Relaxed structures from a DFT study of the hcp Ru(0001) / 7.2 F atoms per nm² / CsCl-type RuAl(110) junction

They can include metastable forms and reference structures, such as a clean host or a free molecule. Learned potentials proposed many of the starting structures, and made any amorphous part.

The stack (Al44F7Ru119), relaxed in r2SCAN under constraints:
170
Lattice="7.231 0 0 2.4955 13.5281 0 0 0 35" pbc="T T F"
Ru 4.129 0.6 6.5
Ru 6.705 1.501 6.5
Ru 2.051 2.403 6.5
Ru 4.628 3.305 6.5
Ru 7.204 4.207 6.5
Ru 2.55 5.109 6.5
Ru 5.127 6.011 6.5
Ru 7.704 6.913 6.5
Ru 3.049 7.815 6.5
Ru 5.626 8.716 6.5
Ru 8.203 9.618 6.5
Ru 3.548 10.52 6.5
Ru 6.125 11.422 6.5
Ru 8.702 12.324 6.5
Ru 4.048 13.226 6.5
Ru 7.23 0.002 8.614
Ru 2.576 0.904 8.614
Ru 5.153 1.805 8.614
Ru 7.73 2.707 8.614
Ru 3.075 3.609 8.614
Ru 5.652 4.511 8.614
Ru 8.229 5.413 8.614
Ru 3.574 6.315 8.614
Ru 6.151 7.217 8.614
Ru 8.728 8.118 8.614
Ru 4.073 9.02 8.614
Ru 6.65 9.922 8.614
Ru 9.227 10.824 8.614
Ru 4.573 11.726 8.614
Ru 7.149 12.628 8.614
Ru 4.127 0.603 10.718
Ru 6.703 1.508 10.717
Ru 2.049 2.402 10.712
Ru 4.622 3.303 10.727
Ru 7.2 4.205 10.731
Ru 2.549 5.111 10.735
Ru 5.126 6.011 10.731
Ru 7.705 6.907 10.735
Ru 3.05 7.81 10.732
Ru 5.622 8.718 10.725
Ru 8.208 9.617 10.727
Ru 3.552 10.523 10.736
Ru 6.126 11.429 10.729
Ru 8.707 12.327 10.722
Ru 4.052 13.226 10.731
Ru 0.004 0.019 12.827
Ru 5.158 1.798 12.842
Ru 0.511 2.689 12.843
Ru 3.06 3.602 12.828
Ru 6.646 9.913 12.842
Ru 7.149 12.644 12.827
Ru 2.584 0.928 12.86
Ru 5.629 4.504 12.858
Ru 8.217 5.419 12.875
Ru 3.58 6.313 12.875
Ru 6.143 7.221 12.854
Ru 1.508 8.108 12.856
Ru 4.079 9.026 12.861
Ru 9.223 10.823 12.859
Ru 4.581 11.725 12.86
Ru 4.115 0.592 14.944
Ru 7.158 4.179 14.937
Ru 5.163 6.013 14.932
Ru 7.673 6.965 14.887
Ru 3.055 7.85 14.892
Ru 5.636 8.737 14.881
Ru 8.174 9.577 14.874
Ru 6.179 11.408 14.92
Ru 8.705 12.341 14.903
Ru 4.062 13.247 14.935
Ru 6.733 1.507 14.974
Ru 2.049 2.417 15.006
Ru 4.582 3.29 14.963
Ru 2.552 5.099 14.952
Ru 3.559 10.511 14.951
Al 0.973 5.066 17.006
Al 9.198 10.998 16.978
Al 4.711 11.649 16.965
Ru 0.063 0.011 17.062
Ru 2.603 0.862 17.143
Ru 5.172 1.679 17.061
Al 5.595 4.308 17.108
Al 3.688 6.1 17.068
F 3.052 7.721 17.088
Ru 7.177 12.694 17.058
Ru 0.484 2.576 17.192
Ru 3.031 3.54 17.222
F 7.684 6.707 17.473
F 8.453 9.471 17.588
F 5.34 10.606 18.343
F 5.862 8.15 18.382
F 3.332 9.141 18.988
Ru 6.709 1.402 19.243
Al 6.852 6.704 19.189
Ru 8.91 12.26 19.23
Ru 4.134 0.39 19.299
Ru 1.889 2.148 19.349
Al 4.404 2.875 19.34
Ru 6.9 4.026 19.312
Ru 4.531 5.373 19.276
Al 2.116 4.672 19.444
Al 4.416 7.806 19.392
F 8.259 7.928 19.388
Al 8.861 9.663 19.377
Al 4.125 13.163 19.374
Al 6.559 11.404 19.45
Ru 7.913 5.489 21.432
Ru 7.902 10.519 21.447
Ru 0.577 0.414 21.462
Al 3.036 1.242 21.549
Ru 5.487 2.09 21.456
Al 0.676 2.943 21.542
Ru 3.12 3.762 21.504
Al 3.119 6.289 21.503
Ru 5.511 7.184 21.478
Al 3.043 11.411 21.463
Ru 5.438 12.238 21.476
Al 7.893 13.076 21.499
Al 5.504 4.636 21.586
Al 7.901 8.013 21.639
Ru 3.113 8.857 21.624
Al 5.529 9.704 21.62
Ru 4.249 0.4 23.641
Al 6.659 1.253 23.64
Ru 1.847 2.092 23.649
Al 1.877 4.639 23.63
Al 6.707 11.392 23.64
Ru 9.134 12.253 23.637
Al 4.268 2.94 23.665
Ru 6.69 3.783 23.653
Ru 4.286 5.475 23.664
Al 6.722 6.324 23.65
Ru 1.906 7.173 23.658
Al 4.32 8.01 23.684
Ru 6.708 8.861 23.69
Al 1.87 9.721 23.676
Ru 4.287 10.564 23.657
Al 4.314 13.089 23.663
Ru 0.632 0.407 25.774
Al 3.048 1.252 25.774
Ru 5.464 2.098 25.774
Al 0.648 2.943 25.774
Ru 3.064 3.789 25.774
Al 5.48 4.634 25.774
Ru 7.895 5.48 25.774
Al 3.08 6.325 25.774
Ru 5.496 7.171 25.774
Al 7.911 8.016 25.774
Ru 3.096 8.862 25.774
Al 5.512 9.707 25.774
Ru 7.927 10.553 25.774
Al 3.112 11.398 25.774
Ru 5.528 12.244 25.774
Al 7.943 13.089 25.774
Ru 4.248 0.407 27.905
Al 6.664 1.252 27.905
Ru 1.848 2.098 27.905
Al 4.264 2.943 27.905
Ru 6.68 3.789 27.905
Al 1.864 4.634 27.905
Ru 4.28 5.48 27.905
Al 6.696 6.325 27.905
Ru 1.88 7.171 27.905
Al 4.296 8.016 27.905
Ru 6.712 8.862 27.905
Al 1.896 9.707 27.905
Ru 4.312 10.553 27.905
Al 6.728 11.398 27.905
Ru 9.143 12.244 27.905
Al 4.328 13.089 27.905

The stack (Al44F7Ru119), relaxed in r2SCAN under constraints:
170
Lattice="7.231 0 0 2.4955 13.5281 0 0 0 35" pbc="T T F"
Ru 4.129 0.6 6.5
Ru 6.705 1.501 6.5
Ru 2.051 2.403 6.5
Ru 4.628 3.305 6.5
Ru 7.204 4.207 6.5
Ru 2.55 5.109 6.5
Ru 5.127 6.011 6.5
Ru 7.704 6.913 6.5
Ru 3.049 7.815 6.5
Ru 5.626 8.716 6.5
Ru 8.203 9.618 6.5
Ru 3.548 10.52 6.5
Ru 6.125 11.422 6.5
Ru 8.702 12.324 6.5
Ru 4.048 13.226 6.5
Ru 7.23 0.002 8.614
Ru 2.576 0.904 8.614
Ru 5.153 1.805 8.614
Ru 7.73 2.707 8.614
Ru 3.075 3.609 8.614
Ru 5.652 4.511 8.614
Ru 8.229 5.413 8.614
Ru 3.574 6.315 8.614
Ru 6.151 7.217 8.614
Ru 8.728 8.118 8.614
Ru 4.073 9.02 8.614
Ru 6.65 9.922 8.614
Ru 9.227 10.824 8.614
Ru 4.573 11.726 8.614
Ru 7.149 12.628 8.614
Ru 4.126 0.603 10.719
Ru 6.702 1.508 10.718
Ru 2.047 2.403 10.712
Ru 4.621 3.304 10.727
Ru 7.199 4.204 10.731
Ru 2.551 5.11 10.736
Ru 5.129 6.01 10.731
Ru 7.705 6.906 10.733
Ru 3.052 7.81 10.729
Ru 5.625 8.717 10.722
Ru 8.209 9.618 10.726
Ru 3.553 10.525 10.735
Ru 6.127 11.43 10.73
Ru 8.707 12.329 10.722
Ru 4.051 13.227 10.732
Ru 7.232 0.02 12.829
Ru 5.155 1.798 12.844
Ru 0.509 2.689 12.846
Ru 3.059 3.6 12.829
Ru 6.146 7.224 12.85
Ru 6.646 9.913 12.839
Ru 7.148 12.643 12.829
Ru 2.581 0.929 12.86
Ru 5.628 4.502 12.857
Ru 8.217 5.421 12.874
Ru 3.58 6.32 12.878
Ru 1.515 8.105 12.853
Ru 4.081 9.023 12.855
Ru 9.224 10.825 12.858
Ru 4.582 11.726 12.859
Ru 4.107 0.589 14.944
Ru 7.157 4.181 14.936
Ru 5.168 6.019 14.932
Ru 7.687 6.97 14.884
Ru 3.055 7.858 14.896
Ru 5.635 8.733 14.882
Ru 8.183 9.572 14.87
Ru 3.555 10.499 14.95
Ru 6.176 11.402 14.92
Ru 8.7 12.34 14.904
Ru 4.057 13.248 14.933
Ru 6.726 1.508 14.979
Ru 2.041 2.418 15.009
Ru 4.578 3.29 14.964
Ru 2.545 5.122 14.964
Al 0.978 5.074 16.998
Al 3.7 6.05 17.028
Al 9.196 10.994 16.978
Al 4.704 11.654 16.958
Ru 0.053 0.006 17.066
Ru 2.587 0.858 17.144
Ru 5.158 1.671 17.063
Al 5.601 4.29 17.101
Ru 7.161 12.684 17.06
Ru 7.699 2.581 17.2
Ru 3.023 3.529 17.232
F 7.724 6.701 17.536
F 3.409 7.741 17.513
F 8.58 9.42 17.607
F 5.295 10.593 18.341
F 5.89 8.147 18.359
Ru 6.674 1.409 19.244
Al 6.84 6.719 19.212
Al 4.339 7.766 19.179
Ru 8.86 12.268 19.233
Ru 4.096 0.379 19.301
Al 4.368 2.85 19.348
Ru 6.876 4.023 19.327
Ru 4.551 5.322 19.293
F 3.325 9.245 19.267
Ru 1.86 2.141 19.355
Al 2.103 4.655 19.445
F 8.251 7.962 19.434
Al 8.802 9.713 19.4
Al 4.081 13.159 19.379
Al 6.507 11.401 19.454
Ru 7.88 5.494 21.423
Ru 5.431 7.2 21.418
Ru 0.536 0.422 21.468
Ru 5.451 2.097 21.464
Ru 3.083 3.765 21.514
Al 3.079 6.285 21.504
Ru 7.845 10.533 21.466
Al 2.989 11.426 21.49
Ru 5.39 12.242 21.481
Al 7.85 13.085 21.506
Al 2.997 1.246 21.556
Al 0.641 2.946 21.551
Al 5.469 4.645 21.616
Al 7.842 8.02 21.641
Ru 3.073 8.858 21.648
Al 5.483 9.712 21.631
Ru 4.206 0.408 23.647
Al 6.618 1.261 23.647
Al 1.835 4.65 23.636
Al 6.674 6.336 23.636
Ru 9.086 12.263 23.648
Ru 1.806 2.1 23.656
Al 4.228 2.947 23.672
Ru 6.652 3.792 23.663
Ru 4.243 5.484 23.671
Ru 1.865 7.187 23.655
Al 4.283 8.009 23.685
Ru 6.661 8.866 23.693
Al 1.818 9.731 23.681
Ru 4.235 10.565 23.666
Al 6.656 11.4 23.652
Al 4.269 13.095 23.67
Ru 0.589 0.415 25.779
Al 3.004 1.26 25.779
Ru 5.42 2.106 25.779
Al 0.604 2.951 25.779
Ru 3.02 3.797 25.779
Al 5.436 4.642 25.779
Ru 7.851 5.488 25.779
Al 3.036 6.333 25.779
Ru 5.452 7.179 25.779
Al 7.867 8.024 25.779
Ru 3.052 8.87 25.779
Al 5.468 9.715 25.779
Ru 7.883 10.561 25.779
Al 3.068 11.406 25.779
Ru 5.484 12.252 25.779
Al 7.899 13.097 25.779
Ru 4.204 0.415 27.91
Al 6.62 1.26 27.91
Ru 1.804 2.106 27.91
Al 4.22 2.951 27.91
Ru 6.636 3.797 27.91
Al 1.82 4.642 27.91
Ru 4.236 5.488 27.91
Al 6.652 6.333 27.91
Ru 1.836 7.179 27.91
Al 4.252 8.024 27.91
Ru 6.668 8.87 27.91
Al 1.852 9.715 27.91
Ru 4.268 10.561 27.91
Al 6.684 11.406 27.91
Ru 9.099 12.252 27.91
Al 4.284 13.097 27.91

The stack (Al44F7Ru119), relaxed in r2SCAN under constraints:
170
Lattice="7.231 0 0 2.4955 13.5281 0 0 0 35" pbc="T T F"
Ru 4.129 0.6 6.5
Ru 6.705 1.501 6.5
Ru 2.051 2.403 6.5
Ru 4.628 3.305 6.5
Ru 7.204 4.207 6.5
Ru 2.55 5.109 6.5
Ru 5.127 6.011 6.5
Ru 7.704 6.913 6.5
Ru 3.049 7.815 6.5
Ru 5.626 8.716 6.5
Ru 8.203 9.618 6.5
Ru 3.548 10.52 6.5
Ru 6.125 11.422 6.5
Ru 8.702 12.324 6.5
Ru 4.048 13.226 6.5
Ru 7.23 0.002 8.614
Ru 2.576 0.904 8.614
Ru 5.153 1.805 8.614
Ru 7.73 2.707 8.614
Ru 3.075 3.609 8.614
Ru 5.652 4.511 8.614
Ru 8.229 5.413 8.614
Ru 3.574 6.315 8.614
Ru 6.151 7.217 8.614
Ru 8.728 8.118 8.614
Ru 4.073 9.02 8.614
Ru 6.65 9.922 8.614
Ru 9.227 10.824 8.614
Ru 4.573 11.726 8.614
Ru 7.149 12.628 8.614
Ru 4.122 0.602 10.73
Ru 6.703 1.503 10.726
Ru 2.047 2.4 10.718
Ru 4.619 3.304 10.729
Ru 7.196 4.203 10.73
Ru 2.55 5.108 10.734
Ru 5.12 6.002 10.725
Ru 7.715 6.905 10.725
Ru 3.044 7.801 10.725
Ru 5.636 8.719 10.725
Ru 8.209 9.619 10.722
Ru 3.553 10.538 10.728
Ru 6.13 11.436 10.731
Ru 8.705 12.337 10.732
Ru 4.046 13.235 10.74
Ru 5.149 1.803 12.85
Ru 0.507 2.701 12.848
Ru 3.059 3.604 12.835
Ru 6.157 7.194 12.808
Ru 1.5 8.115 12.849
Ru 4.076 9.011 12.806
Ru 6.656 9.937 12.842
Ru 9.226 10.833 12.85
Ru 4.592 11.748 12.842
Ru 0.009 0.015 12.872
Ru 2.561 0.918 12.894
Ru 5.625 4.509 12.858
Ru 8.221 5.419 12.873
Ru 3.577 6.319 12.874
Ru 7.153 12.632 12.854
Ru 5.647 8.699 14.831
Ru 4.112 0.592 14.946
Ru 7.149 4.207 14.941
Ru 5.141 6.057 14.946
Ru 7.689 6.982 14.876
Ru 3.059 7.872 14.888
Ru 8.207 9.601 14.889
Ru 3.578 10.491 14.866
Ru 8.725 12.291 14.949
Ru 6.71 1.544 14.959
Ru 2.031 2.451 15.009
Ru 4.579 3.301 14.964
Ru 2.546 5.139 14.971
Ru 6.131 11.435 14.962
Ru 4.063 13.196 15.028
Al 0.964 5.123 16.99
Al 5.207 9.833 16.951
Ru 7.158 12.71 17.05
Ru 7.209 0.086 17.068
Ru 2.589 0.93 17.118
Ru 5.144 1.696 17.051
Al 5.569 4.355 17.103
Al 3.65 6.17 17.057
Al 2.429 11.112 17.075
Ru 7.709 2.626 17.196
Ru 3.021 3.577 17.239
F 7.576 6.677 17.597
F 8.859 9.66 17.751
F 2.933 7.623 17.87
F 3.938 10.545 17.993
F 5.185 8.459 18.132
F 6.398 10.478 18.117
Ru 6.712 1.416 19.247
F 7.6 8.27 19.23
Ru 4.118 0.403 19.269
Al 4.375 2.881 19.346
Ru 6.865 3.981 19.326
Ru 4.549 5.355 19.296
Ru 8.952 12.38 19.333
Al 4.168 13.142 19.276
Ru 1.874 2.157 19.351
Al 6.844 6.592 19.354
Al 4.042 7.815 19.401
Al 2.08 4.671 19.453
Al 8.864 9.562 19.556
Al 6.677 11.469 19.573
Ru 0.584 0.438 21.429
Ru 7.912 5.524 21.435
Ru 5.453 7.201 21.449
Ru 3.059 8.859 21.428
Al 3.037 11.408 21.43
Al 3.036 1.279 21.544
Ru 5.484 2.132 21.454
Al 0.669 2.976 21.545
Ru 3.112 3.792 21.499
Al 3.071 6.315 21.511
Ru 7.864 10.585 21.534
Ru 5.407 12.284 21.463
Al 7.87 13.139 21.543
Al 5.504 4.67 21.601
Al 5.461 9.74 21.576
Al 7.868 8.029 21.671
Ru 4.227 0.441 23.646
Al 6.648 1.276 23.625
Ru 1.83 2.122 23.644
Al 1.86 4.662 23.627
Al 6.687 6.357 23.626
Al 4.28 8.051 23.642
Ru 4.252 10.595 23.628
Al 6.667 11.434 23.648
Ru 9.119 12.276 23.635
Al 4.251 2.975 23.659
Ru 6.672 3.809 23.657
Ru 4.265 5.512 23.66
Ru 1.878 7.187 23.661
Ru 6.67 8.897 23.674
Al 1.862 9.728 23.652
Al 4.291 13.123 23.656
Ru 0.609 0.436 25.765
Al 3.024 1.282 25.765
Ru 5.44 2.128 25.765
Al 0.625 2.973 25.765
Ru 3.04 3.819 25.765
Al 5.456 4.664 25.765
Ru 7.871 5.51 25.765
Al 3.056 6.355 25.765
Ru 5.472 7.201 25.765
Al 7.887 8.046 25.765
Ru 3.072 8.892 25.765
Al 5.488 9.737 25.765
Ru 7.903 10.583 25.765
Al 3.088 11.428 25.765
Ru 5.504 12.274 25.765
Al 7.919 13.119 25.765
Ru 4.224 0.436 27.896
Al 6.64 1.282 27.896
Ru 1.824 2.128 27.896
Al 4.24 2.973 27.896
Ru 6.656 3.819 27.896
Al 1.84 4.664 27.896
Ru 4.256 5.51 27.896
Al 6.672 6.355 27.896
Ru 1.856 7.201 27.896
Al 4.272 8.046 27.896
Ru 6.688 8.892 27.896
Al 1.872 9.737 27.896
Ru 4.288 10.583 27.896
Al 6.704 11.428 27.896
Ru 9.119 12.274 27.896
Al 4.304 13.119 27.896

The stack (Al44F7Ru119), relaxed in r2SCAN under constraints:
170
Lattice="7.231 0 0 2.4955 13.5281 0 0 0 35" pbc="T T F"
Ru 4.129 0.6 6.5
Ru 6.705 1.501 6.5
Ru 2.051 2.403 6.5
Ru 4.628 3.305 6.5
Ru 7.204 4.207 6.5
Ru 2.55 5.109 6.5
Ru 5.127 6.011 6.5
Ru 7.704 6.913 6.5
Ru 3.049 7.815 6.5
Ru 5.626 8.716 6.5
Ru 8.203 9.618 6.5
Ru 3.548 10.52 6.5
Ru 6.125 11.422 6.5
Ru 8.702 12.324 6.5
Ru 4.048 13.226 6.5
Ru 7.23 0.002 8.614
Ru 2.576 0.904 8.614
Ru 5.153 1.805 8.614
Ru 7.73 2.707 8.614
Ru 3.075 3.609 8.614
Ru 5.652 4.511 8.614
Ru 8.229 5.413 8.614
Ru 3.574 6.315 8.614
Ru 6.151 7.217 8.614
Ru 8.728 8.118 8.614
Ru 4.073 9.02 8.614
Ru 6.65 9.922 8.614
Ru 9.227 10.824 8.614
Ru 4.573 11.726 8.614
Ru 7.149 12.628 8.614
Ru 4.13 0.6 10.72
Ru 6.704 1.509 10.718
Ru 2.051 2.404 10.714
Ru 4.622 3.3 10.728
Ru 7.207 4.205 10.73
Ru 2.552 5.109 10.731
Ru 5.128 6.01 10.732
Ru 7.705 6.905 10.734
Ru 3.05 7.814 10.731
Ru 5.62 8.719 10.727
Ru 8.204 9.622 10.73
Ru 3.551 10.524 10.737
Ru 6.125 11.428 10.731
Ru 8.705 12.327 10.723
Ru 4.051 13.227 10.736
Ru 7.226 0.021 12.826
Ru 5.161 1.794 12.844
Ru 0.518 2.691 12.848
Ru 3.064 3.608 12.838
Ru 5.643 4.496 12.846
Ru 1.5 8.113 12.845
Ru 7.145 12.638 12.841
Ru 2.596 0.936 12.855
Ru 8.227 5.418 12.877
Ru 3.582 6.315 12.863
Ru 6.144 7.217 12.854
Ru 4.075 9.029 12.867
Ru 6.641 9.912 12.851
Ru 9.227 10.827 12.871
Ru 4.578 11.727 12.864
Ru 7.174 4.192 14.949
Ru 2.587 5.104 14.944
Ru 5.167 5.983 14.903
Ru 7.673 6.962 14.878
Ru 3.016 7.841 14.88
Ru 5.631 8.725 14.892
Ru 8.174 9.58 14.875
Ru 6.175 11.4 14.927
Ru 8.696 12.346 14.92
Ru 4.059 13.283 14.921
Ru 4.132 0.589 14.963
Ru 6.741 1.515 14.973
Ru 2.066 2.429 15.01
Ru 4.599 3.296 14.963
Ru 3.555 10.508 14.959
Al 4.668 11.803 16.909
Al 1.027 5.131 17.01
F 2.714 7.577 17.046
Al 9.216 11.01 16.992
Ru 0.058 0.042 17.064
Ru 2.637 0.926 17.14
Ru 5.195 1.696 17.066
Al 5.621 4.319 17.142
Al 3.967 6.381 17.115
Ru 7.143 12.658 17.109
Ru 0.53 2.595 17.197
Ru 3.073 3.603 17.219
F 5.125 7.948 17.464
F 7.578 6.694 17.596
F 8.485 9.5 17.627
F 5.833 9.843 18.785
F 3.383 9.09 18.97
Ru 6.802 1.372 19.242
Al 4.944 8.277 19.209
Ru 4.229 0.432 19.322
Ru 6.958 3.941 19.346
Ru 4.617 5.464 19.315
Ru 9.002 12.256 19.253
Ru 1.97 2.148 19.354
Al 4.481 2.948 19.356
Al 7.095 6.476 19.403
F 8.304 7.964 19.422
Al 8.97 9.661 19.406
Al 6.65 11.371 19.419
Al 4.238 13.124 19.355
Al 2.188 4.664 19.466
Ru 5.597 7.249 21.335
Ru 0.699 0.43 21.455
Ru 5.606 2.121 21.459
Al 0.795 2.973 21.549
Ru 3.242 3.792 21.52
Ru 8.073 5.515 21.508
Al 3.248 6.323 21.531
Ru 8.047 10.57 21.485
Al 3.184 11.428 21.476
Ru 5.567 12.262 21.466
Al 8.008 13.115 21.508
Al 3.152 1.274 21.559
Al 5.647 4.671 21.589
Al 8.018 8.053 21.639
Ru 3.261 8.886 21.621
Al 5.675 9.754 21.671
Al 6.78 1.279 23.644
Al 6.825 6.36 23.635
Ru 4.37 0.427 23.651
Ru 1.966 2.113 23.659
Al 4.393 2.964 23.672
Ru 6.814 3.81 23.67
Al 2.013 4.657 23.663
Ru 4.42 5.503 23.668
Ru 2.022 7.196 23.67
Al 4.444 8.027 23.681
Ru 6.834 8.885 23.701
Al 2.001 9.739 23.678
Ru 4.402 10.585 23.674
Al 6.826 11.422 23.656
Ru 9.258 12.28 23.651
Al 4.438 13.111 23.668
Ru 0.757 0.432 25.785
Al 3.173 1.277 25.785
Ru 5.588 2.123 25.785
Al 0.773 2.968 25.785
Ru 3.189 3.814 25.785
Al 5.604 4.659 25.785
Ru 8.02 5.505 25.785
Al 3.204 6.35 25.785
Ru 5.62 7.196 25.785
Al 8.036 8.041 25.785
Ru 3.22 8.887 25.785
Al 5.636 9.732 25.785
Ru 8.052 10.578 25.785
Al 3.236 11.423 25.785
Ru 5.652 12.269 25.785
Al 8.068 13.114 25.785
Ru 4.372 0.432 27.916
Al 6.788 1.277 27.916
Ru 1.973 2.123 27.916
Al 4.388 2.968 27.916
Ru 6.804 3.814 27.916
Al 1.989 4.659 27.916
Ru 4.404 5.505 27.916
Al 6.82 6.35 27.916
Ru 2.005 7.196 27.916
Al 4.42 8.041 27.916
Ru 6.836 8.887 27.916
Al 2.021 9.732 27.916
Ru 4.436 10.578 27.916
Al 6.852 11.423 27.916
Ru 9.268 12.269 27.916
Al 4.452 13.114 27.916

The stack (Al44F7Ru119), relaxed in r2SCAN under constraints:
170
Lattice="7.231 0 0 2.4955 13.5281 0 0 0 35" pbc="T T F"
Ru 4.129 0.6 6.5
Ru 6.705 1.501 6.5
Ru 2.051 2.403 6.5
Ru 4.628 3.305 6.5
Ru 7.204 4.207 6.5
Ru 2.55 5.109 6.5
Ru 5.127 6.011 6.5
Ru 7.704 6.913 6.5
Ru 3.049 7.815 6.5
Ru 5.626 8.716 6.5
Ru 8.203 9.618 6.5
Ru 3.548 10.52 6.5
Ru 6.125 11.422 6.5
Ru 8.702 12.324 6.5
Ru 4.048 13.226 6.5
Ru 7.23 0.002 8.614
Ru 2.576 0.904 8.614
Ru 5.153 1.805 8.614
Ru 7.73 2.707 8.614
Ru 3.075 3.609 8.614
Ru 5.652 4.511 8.614
Ru 8.229 5.413 8.614
Ru 3.574 6.315 8.614
Ru 6.151 7.217 8.614
Ru 8.728 8.118 8.614
Ru 4.073 9.02 8.614
Ru 6.65 9.922 8.614
Ru 9.227 10.824 8.614
Ru 4.573 11.726 8.614
Ru 7.149 12.628 8.614
Ru 4.121 0.602 10.728
Ru 6.702 1.502 10.722
Ru 2.047 2.399 10.715
Ru 4.619 3.304 10.727
Ru 7.198 4.204 10.729
Ru 2.553 5.109 10.735
Ru 5.122 6.006 10.727
Ru 7.717 6.907 10.728
Ru 3.047 7.802 10.728
Ru 5.635 8.719 10.724
Ru 8.209 9.618 10.725
Ru 3.552 10.532 10.734
Ru 6.129 11.434 10.729
Ru 8.704 12.337 10.732
Ru 4.046 13.233 10.737
Ru 5.148 1.803 12.848
Ru 0.504 2.699 12.844
Ru 3.06 3.597 12.836
Ru 6.16 7.207 12.81
Ru 4.081 9.002 12.819
Ru 6.651 9.935 12.846
Ru 9.219 10.829 12.846
Ru 4.592 11.748 12.844
Ru 0.01 0.017 12.862
Ru 2.557 0.916 12.891
Ru 5.629 4.505 12.855
Ru 8.22 5.42 12.867
Ru 3.58 6.328 12.879
Ru 1.514 8.113 12.855
Ru 7.143 12.634 12.853
Ru 4.104 0.596 14.945
Ru 7.15 4.202 14.937
Ru 2.555 5.115 14.948
Ru 5.169 6.038 14.927
Ru 7.696 6.982 14.882
Ru 3.068 7.837 14.94
Ru 5.664 8.704 14.851
Ru 8.202 9.585 14.89
Ru 3.574 10.489 14.876
Ru 8.708 12.316 14.925
Ru 6.711 1.54 14.957
Ru 2.027 2.442 15.004
Ru 4.582 3.301 14.965
Ru 6.131 11.429 14.961
Ru 4.057 13.195 15.03
Al 0.993 5.119 16.966
Al 3.681 6.177 16.992
Al 4.942 9.881 16.952
Al 2.325 11.112 16.982
Ru 7.198 0.084 17.066
Ru 2.579 0.931 17.122
Ru 5.139 1.702 17.053
Al 5.579 4.354 17.114
Ru 7.142 12.726 17.051
Ru 7.709 2.627 17.197
Ru 3.019 3.563 17.227
F 7.633 6.645 17.629
F 8.489 9.877 17.699
F 4.992 8.488 18.079
F 3.653 10.501 18.1
F 6.109 10.592 18.112
F 2.56 8.12 18.479
F 7.319 8.296 19.149
Ru 4.468 5.409 19.231
Ru 4.12 0.423 19.272
Ru 6.72 1.395 19.251
Al 4.373 2.913 19.348
Ru 6.838 3.957 19.332
Ru 8.927 12.391 19.341
Al 4.163 13.171 19.294
Ru 1.869 2.174 19.354
Al 6.781 6.544 19.353
Al 8.77 9.325 19.43
Al 2.046 4.697 19.457
Al 4.048 7.816 19.474
Al 6.633 11.478 19.56
Ru 0.57 0.449 21.441
Ru 7.887 5.54 21.439
Ru 7.896 10.557 21.445
Al 3.026 1.282 21.545
Ru 5.473 2.136 21.451
Al 0.652 2.99 21.547
Ru 3.093 3.796 21.496
Al 3.05 6.318 21.528
Ru 5.426 7.214 21.478
Ru 3.017 8.886 21.519
Al 3.03 11.431 21.458
Ru 5.396 12.287 21.468
Al 5.479 4.684 21.558
Al 5.457 9.749 21.584
Al 7.854 13.136 21.55
Al 7.841 8.017 21.706
Ru 4.21 0.445 23.65
Al 6.63 1.288 23.63
Ru 1.815 2.127 23.645
Al 1.841 4.666 23.629
Al 6.669 6.36 23.638
Ru 4.252 10.606 23.641
Al 6.674 11.434 23.623
Ru 9.105 12.287 23.639
Al 4.235 2.98 23.658
Ru 6.65 3.819 23.651
Ru 4.25 5.513 23.66
Ru 1.862 7.192 23.677
Al 4.263 8.057 23.66
Ru 6.654 8.906 23.682
Al 1.836 9.75 23.679
Al 4.28 13.129 23.661
Ru 0.594 0.444 25.769
Al 3.01 1.29 25.769
Ru 5.425 2.135 25.769
Al 0.61 2.981 25.769
Ru 3.026 3.826 25.769
Al 5.441 4.672 25.769
Ru 7.857 5.517 25.769
Al 3.042 6.363 25.769
Ru 5.457 7.208 25.769
Al 7.873 8.054 25.769
Ru 3.058 8.899 25.769
Al 5.473 9.745 25.769
Ru 7.889 10.59 25.769
Al 3.074 11.436 25.769
Ru 5.489 12.281 25.769
Al 7.905 13.127 25.769
Ru 4.209 0.444 27.901
Al 6.625 1.29 27.901
Ru 1.81 2.135 27.901
Al 4.225 2.981 27.901
Ru 6.641 3.826 27.901
Al 1.826 4.672 27.901
Ru 4.241 5.517 27.901
Al 6.657 6.363 27.901
Ru 1.842 7.208 27.901
Al 4.257 8.054 27.901
Ru 6.673 8.899 27.901
Al 1.858 9.745 27.901
Ru 4.273 10.59 27.901
Al 6.689 11.436 27.901
Ru 9.105 12.281 27.901
Al 4.289 13.127 27.901
